Relaxed structures from a DFT study of an N vacancy near the interface of SiO2 on Si3N4

They can include metastable forms and reference structures, such as a clean host or a free molecule. Learned potentials proposed many of the starting structures, and made any amorphous part.

A periodic cell (H22N161O150Si194, charge -1), relaxed in HSE06:
527
Lattice="11.3 11.3 0 -11.3 11.3 0 0.0291 0.0511 25.4063" pbc="T T T"
O -5.036 10.185 0.145
O 6.279 10.157 0.125
Si -4.461 8.666 0.236
O -2.385 5.961 0.321
N 1.741 6.444 0.259
Si 6.826 8.635 0.261
Si 3.178 9.742 0.268
Si -8.116 9.764 0.318
O -0.859 10.633 0.297
O 10.451 10.613 0.342
N 1.758 17.816 0.344
N -0.62 7.88 0.374
O -2.315 17.212 0.367
N -0.618 19.2 0.442
Si -1.728 2.255 0.683
Si -1.714 13.587 0.693
O 4.961 5.952 0.818
N -7.141 8.403 0.817
N 4.15 8.386 0.818
N 1.622 9.3 0.778
O 4.97 17.248 0.767
O -0.265 2.924 0.902
O -0.27 14.302 0.923
N 1.641 20.608 0.882
N 3.747 11.168 1.029
Si 6.096 16.114 1.049
Si 1.119 2.028 1.056
N -7.559 11.183 1.096
Si 1.099 13.377 1.052
Si -5.218 16.123 1.104
Si 5.471 10.935 1.25
N -3.058 3.11 1.278
Si -5.829 10.952 1.289
N -3.046 14.431 1.292
Si 3.44 15.173 1.31
Si 3.414 3.869 1.401
Si -1.335 6.629 1.359
Si -1.326 17.947 1.415
N -5.08 12.383 1.629
N 6.226 12.364 1.585
O 2.508 2.557 1.679
O 2.504 13.894 1.666
N 5.047 14.838 1.688
N -4.708 8.003 1.817
N -2.079 12.209 1.829
N 9.214 12.189 1.837
N -6.259 14.86 1.768
N -0.173 5.461 1.873
Si 1.448 6.118 1.883
N 6.578 7.989 1.857
Si -0.723 11.157 1.858
Si 10.579 11.159 1.904
N -0.121 16.857 2.004
Si 1.497 17.483 1.967
Si -3.568 12.933 2.077
Si 7.725 12.917 2.074
N 0.641 0.903 2.223
N 0.611 12.239 2.197
N 2.688 16.311 2.321
N 2.645 5.007 2.398
N -4.232 5.301 2.398
Si -6.294 8.462 2.378
Si 4.979 8.451 2.395
N -4.22 16.611 2.44
Si 1.245 9.173 2.485
Si 1.275 20.54 2.582
Si -5.818 13.503 2.743
Si 5.469 13.48 2.684
Si -3.324 3.906 2.798
N -2.192 7.135 2.846
N -0.359 9.796 2.803
N -6.13 10.105 2.808
N 5.16 10.099 2.771
Si 3.703 11.051 2.822
Si -3.293 15.224 2.807
Si -3.933 6.941 2.923
N 1.406 7.516 2.852
H -1.074 9.088 2.93
Si -7.576 11.081 2.897
N -2.188 18.429 2.91
N -0.351 21.098 2.865
Si -3.944 18.246 2.969
H -1.054 20.374 2.954
N 1.452 18.887 3.08
Si -0.395 4.588 3.347
N 2.318 10.211 3.392
N -4.25 13.879 3.42
N 7.009 13.862 3.403
Si -0.35 15.961 3.448
N -8.945 10.232 3.516
H 3.59 18.238 3.466
H 3.443 7.149 3.617
N 4.255 12.595 3.58
N 0.838 3.454 3.724
N -1.861 3.784 3.694
N -6.923 7.526 3.686
N -7.037 12.639 3.655
N 0.838 14.769 3.72
N -1.832 15.183 3.725
Si 0.689 1.735 3.83
N 4.355 7.565 3.763
Si 0.652 13.042 3.807
Si 2.343 15.578 3.823
Si 2.261 4.413 3.962
H -1.586 1.888 4.102
H -1.652 13.074 4.114
N -0.853 1.285 4.447
N -0.226 5.894 4.475
Si -1.661 6.703 4.471
N -0.853 12.592 4.485
Si -1.674 18.034 4.545
Si 1.089 7.158 4.645
N -4.496 7.392 4.554
N 6.791 7.375 4.605
N -0.162 17.331 4.642
N 2.387 16.997 4.719
Si 1.321 18.251 4.722
N 1.92 12.487 4.838
N 2.277 5.86 4.868
N -9.368 12.484 4.917
N 3.401 14.857 4.946
N -2.921 5.529 5.038
Si 1.883 10.755 4.976
Si 3.486 13.197 5.045
N 3.309 3.642 5.082
Si -6.072 7.221 5.144
Si -9.422 10.758 5.106
Si -7.833 13.266 5.127
N -2.871 16.858 5.146
Si 5.217 7.21 5.206
H -3.88 13.768 5.19
H 7.427 13.758 5.211
Si -2.262 4.031 5.421
Si -2.264 15.316 5.45
N 0.377 10.41 5.657
N 0.318 21.729 5.684
N -2.046 7.725 5.827
Si -0.974 11.567 5.793
Si 10.275 11.621 5.784
Si -3.528 6.825 5.879
N 3.271 10.348 5.928
N -3.218 13.995 5.941
Si 3.29 16.303 5.932
Si -3.534 18.153 5.942
N -2.063 19.093 5.856
Si 3.224 5.135 6.041
N 8.089 14.008 5.955
N 4.851 16.971 6.001
N 4.84 5.716 6.107
N -8.244 10.159 6.235
N 1.846 19.011 6.215
H -0.478 5.066 6.335
N -2.335 10.623 6.267
N 8.923 10.676 6.293
H 5.681 10.772 6.333
H -5.765 10.699 6.372
H -0.43 16.28 6.353
N -6.247 8.282 6.544
N -1.146 4.365 6.643
N 5.115 8.313 6.644
N 4.214 12.939 6.623
N -1.092 15.565 6.629
Si 3.53 8.87 6.685
N -7.142 12.867 6.678
Si -7.955 8.539 6.792
Si 4.407 11.267 6.842
Si -1.974 9.017 6.892
Si -7.028 11.16 6.94
Si -2.009 20.382 6.918
N -0.574 0.87 7.324
N 2.258 8.173 7.326
N -0.542 12.06 7.348
N -4.306 6.546 7.363
Si 0.409 10.521 7.359
N 2.269 16.463 7.354
Si 5.791 16.578 7.405
N -4.295 17.857 7.425
Si 0.346 21.956 7.389
Si -3.807 13.748 7.527
Si -5.481 16.541 7.47
N 2.426 5.277 7.56
Si 7.509 13.814 7.55
N -5.21 14.803 7.609
N -3.595 9.126 7.721
Si -3.29 10.848 7.725
N 6.101 14.865 7.658
Si 1.829 18.089 7.731
Si -4.972 8.124 7.825
N 7.703 9.163 7.797
Si 8 10.901 7.762
Si 6.344 8.117 7.937
N -4.477 12.129 7.891
N 6.827 12.186 7.913
N -0.517 9.193 7.965
N -0.539 20.59 7.959
N 1.685 11.422 8.097
N -9.673 11.523 8.145
Si -6.615 13.85 8.091
Si 4.711 13.88 8.07
N 0.623 3.197 8.239
Si -1.01 3.85 8.23
Si -1.006 15.033 8.214
Si 2.361 6.853 8.341
N 0.627 14.387 8.252
N 3.162 18.99 8.316
Si 0.544 1.529 8.398
Si 0.587 12.713 8.39
N -2.338 2.756 8.514
N -2.333 13.957 8.476
N 4.27 10.824 8.559
Si 1.969 15.343 8.608
Si 1.999 4.076 8.683
N -7.079 10.851 8.67
N 4.899 16.842 8.823
N -8.018 14.356 8.92
N 3.299 14.399 8.87
N 0.585 18.246 8.935
N 5.123 5.416 9.005
N 0.866 6.937 9.223
N -2.404 11.106 9.171
N 8.892 11.189 9.197
Si 5.689 11.649 9.194
Si -5.616 11.654 9.208
Si 0.356 8.56 9.3
Si 0.251 19.9 9.296
N -5.678 8.138 9.443
Si 2.661 10.923 9.381
Si -8.697 10.971 9.418
Si 4.3 18.313 9.419
N 5.559 8.091 9.518
Si -1.836 12.689 9.539
N -1.007 4.91 9.586
Si 4.339 6.79 9.612
Si 9.426 12.79 9.588
N -1.045 16.11 9.556
H 5.289 16.295 9.58
N -6.166 13.143 9.704
N 5.104 13.129 9.669
H -5.688 16.167 9.701
N 1.823 9.498 9.888
N 1.7 20.847 9.854
N -0.188 1.307 9.97
N -0.155 12.491 9.952
H -1.891 4.971 10.07
H -1.899 16.074 10.091
N 1.72 16.116 10.141
Si 0.256 17.021 10.181
N 1.752 4.728 10.281
Si 0.329 5.706 10.31
N -4.822 10.635 10.284
N 6.464 10.626 10.287
Si -7.695 13.563 10.439
Si 3.588 13.578 10.387
N 2.463 12.254 10.618
Si -3.229 11.152 10.654
Si 8.051 11.19 10.675
N -8.866 12.268 10.674
Si -5.417 9.124 10.822
N -0.312 8.687 10.902
Si 5.87 9.111 10.869
N -2.8 12.84 10.945
N -0.38 19.974 10.891
H -2.423 7.068 11.014
N 8.448 12.887 10.983
N 3.876 17.779 11.014
H -2.484 18.331 11.033
N 4.002 6.334 11.24
Si 2.941 16.305 11.324
Si 0.676 0.857 11.361
Si 0.708 12.101 11.351
Si 2.962 4.929 11.477
Si 1.266 9.167 11.478
Si 1.19 20.506 11.453
N 3.683 14.756 11.69
Si -1.257 7.551 11.768
N -7.587 14.689 11.791
N -0.119 17.536 11.822
Si -1.309 18.826 11.763
N -0.117 6.224 11.925
O -4.239 8.716 11.899
O 7.084 8.736 11.92
N -6.809 9.156 11.9
N 4.507 9.114 11.976
N -2.576 10.723 12.209
N 8.723 10.76 12.222
Si -7.518 7.622 12.298
N 1.035 10.644 12.277
N -10.337 10.669 12.266
Si 3.821 7.569 12.409
N 2.095 7.951 12.431
N 2.056 19.302 12.382
Si -2.173 12.428 12.458
Si 9.103 12.471 12.486
N -0.492 1.583 12.595
N -0.466 12.838 12.575
O 2.248 16.701 12.754
O 2.226 5.346 12.878
O 5.616 16.022 12.924
Si 1.171 17.902 12.911
Si 1.181 6.58 12.993
Si -3.839 9.903 12.979
Si 7.472 9.927 12.999
N -5.181 11.037 13.025
N 6.117 11.04 13.038
O -5.652 15.989 13.032
Si 4.539 14.817 13.235
N -1.663 8.172 13.314
Si -6.661 10.225 13.3
Si 4.65 10.213 13.345
Si -6.727 14.779 13.32
N -1.672 19.447 13.322
H -1.124 9.006 13.515
O -8.01 11.105 13.505
O 3.323 11.123 13.542
H -1.102 20.262 13.518
O -3.211 12.903 13.642
O 5.425 13.526 13.574
N -6.624 7.037 13.736
O 8.058 12.936 13.666
O -5.841 13.499 13.667
Si -9.572 10.735 13.781
Si 1.763 10.734 13.804
Si -5.27 5.947 13.897
O -3.818 6.726 13.87
N 4.69 7.021 13.859
Si 6.53 12.436 13.945
O -3.821 18.034 13.922
Si -4.73 12.401 13.959
Si -5.26 17.232 13.987
Si 0.133 1.863 14.138
Si 0.144 13.148 14.117
O 1.19 3.071 14.23
O 1.193 14.366 14.194
Si -2.863 7.916 14.5
O 0.859 18.172 14.493
Si -2.866 19.231 14.53
O 0.88 6.883 14.568
N -3.714 9.406 14.63
O 0.967 11.848 14.623
O -10.342 11.854 14.617
O 3.609 15.014 14.596
O 3.626 3.689 14.665
O 1.596 9.416 14.688
N 7.605 9.439 14.652
O 1.539 20.714 14.661
N -6.431 9.53 14.884
N 4.888 9.537 14.934
O -1.041 2.113 15.198
Si -6.766 7.903 15.225
O -1.029 13.417 15.173
O -5.082 5.151 15.309
Si 4.558 7.918 15.322
Si 2.254 3.272 15.446
Si 2.256 14.583 15.41
O -5.05 16.462 15.405
Si 1.549 19.311 15.44
Si 1.576 8.027 15.492
O -4.833 11.786 15.469
O 6.423 11.834 15.463
Si -4.986 10.154 15.618
Si 6.327 10.197 15.638
O 3.066 18.915 15.814
O 3.087 7.646 15.913
O -2.173 7.738 15.947
O -2.179 19.056 15.98
O -5.649 7.387 16.31
O -8.878 13.159 16.272
O 2.431 13.178 16.253
O 5.677 7.414 16.408
O 1.551 15.671 16.441
O 1.549 4.357 16.477
Si -4.952 5.961 16.697
Si -1.056 1.973 16.798
O -0.781 5.79 16.84
Si -1.045 13.283 16.774
O -0.769 17.109 16.832
Si -4.933 17.283 16.785
O 0.822 8.263 16.889
O 0.833 19.539 16.863
O -2.538 12.863 17.147
Si -1.989 6.783 17.232
O -5.134 9.936 17.231
O 8.751 12.853 17.175
O 0.086 0.953 17.289
O -3.464 6.09 17.329
O 6.199 9.989 17.252
O 0.097 12.266 17.272
Si -1.972 18.095 17.259
Si 0.221 4.656 17.404
Si -9.609 12.184 17.392
Si 1.701 12.201 17.381
Si 0.232 15.966 17.382
O -3.44 17.402 17.4
O -0.714 3.359 17.509
O -9.332 10.566 17.489
O 1.979 10.582 17.508
O -0.706 14.672 17.48
O 5.481 16.425 17.73
O -5.81 16.454 17.814
Si 1.226 9.258 18.114
Si 1.21 20.547 18.09
O -6.616 14.101 18.383
O 4.693 14.105 18.402
Si -3.316 13.087 18.533
O -1.636 7.516 18.647
Si -5.451 10.764 18.593
Si 5.849 10.787 18.624
Si 7.98 13.104 18.561
O -4.022 14.543 18.597
O 7.286 14.567 18.607
O -0.2 9.702 18.744
O -6.901 11.467 18.73
O -4.442 11.987 18.675
O 6.838 12.025 18.731
O 2.273 12.882 18.737
Si 5.81 15.227 18.745
O -1.606 18.81 18.68
O -0.213 20.998 18.728
O 4.391 11.476 18.762
O -9.03 12.852 18.752
Si -5.492 15.205 18.768
O 0.587 5.068 18.905
O 0.598 16.37 18.887
Si -7.46 12.936 19.131
Si 3.834 12.952 19.146
O 2.102 8.383 19.187
O 2.077 19.7 19.189
Si -1.323 8.845 19.542
Si -1.315 20.151 19.562
O -2.24 12.8 19.693
O 9.055 12.807 19.719
O -2.742 9.573 19.766
O 8.557 9.562 19.793
O -5.264 9.846 19.919
O 6.036 9.848 19.934
O 3.834 6.526 20.219
O -5.552 15.888 20.223
O 5.738 15.962 20.173
O 3.802 17.873 20.205
Si 0.744 4.951 20.505
Si 2.51 7.45 20.471
Si 0.719 16.271 20.492
Si 2.474 18.779 20.48
O 1.85 3.792 20.719
O -7.359 13.393 20.674
O 3.91 13.414 20.69
O 1.824 15.117 20.732
Si -3.932 9.851 20.846
O 1.315 6.425 20.916
Si 7.363 9.841 20.868
O 1.281 17.746 20.911
O -0.704 8.744 21.047
Si 4.833 5.586 21.108
Si 4.816 16.936 21.075
O -0.689 20.067 21.067
Si -2.326 12.296 21.227
O -0.641 4.531 21.291
Si 8.957 12.299 21.251
O -0.674 15.857 21.27
Si 3.131 3.211 21.515
O -3.631 11.334 21.475
O 7.66 11.326 21.497
Si 3.12 14.555 21.516
O -1.055 11.37 21.582
O 10.226 11.376 21.616
O 2.885 8.448 21.695
O 2.832 19.767 21.723
O 3.988 4.508 21.984
O 5.777 6.526 21.992
O -5.559 6.582 21.969
O -4.051 8.73 22.004
O 7.236 8.714 22.022
O -2.349 13.712 22.015
O 8.94 13.716 22.036
O 3.984 15.854 21.952
Si -0.46 9.965 22.12
Si -0.479 21.278 22.158
O 1.122 10.264 22.328
O -10.204 10.292 22.386
Si -1.29 14.871 22.448
Si -1.272 3.553 22.465
O -8.665 13.695 22.791
O 2.639 13.793 22.829
Si -4.528 7.43 22.869
Si 6.777 7.409 22.895
Si 2.181 9.198 22.932
O -0.043 2.671 23.009
Si -9.141 9.226 22.974
O -0.039 14.021 22.988
O -3.265 6.483 23.234
O -3.237 17.803 23.295
O -1.181 9.494 23.477
O -1.209 20.791 23.511
Si 1.396 2.902 23.668
O -1.997 4.349 23.676
O 1.488 4.573 23.687
O 1.251 8.14 23.732
Si 1.377 14.285 23.678
O -2.024 15.64 23.675
O 1.417 15.966 23.731
O 1.231 19.48 23.799
O 3.682 6.524 23.997
O 3.225 9.811 24.02
O 3.636 17.892 24.006
O -8.11 9.846 24.069
Si -3.019 5.376 24.405
N -5.221 7.824 24.385
N 6.077 7.791 24.41
Si -3.006 16.674 24.448
Si 2.533 5.482 24.551
Si 2.498 16.852 24.576
H 9.453 13.117 24.721
H -1.811 13.153 24.728
O 1.487 1.868 24.907
O 1.456 13.233 24.904
O -4.428 4.765 24.977
O -4.42 16.091 25.037
Si -6.626 7.205 25.134
Si 4.664 7.175 25.148
Si -1.368 9.297 25.066
Si -1.387 20.596 25.104
O 3.316 4.251 25.245
O 3.303 15.577 25.17
Si 1.042 7.982 25.328
O -2.897 8.935 25.317
O 8.403 8.885 25.376
Si 1.035 19.333 25.392
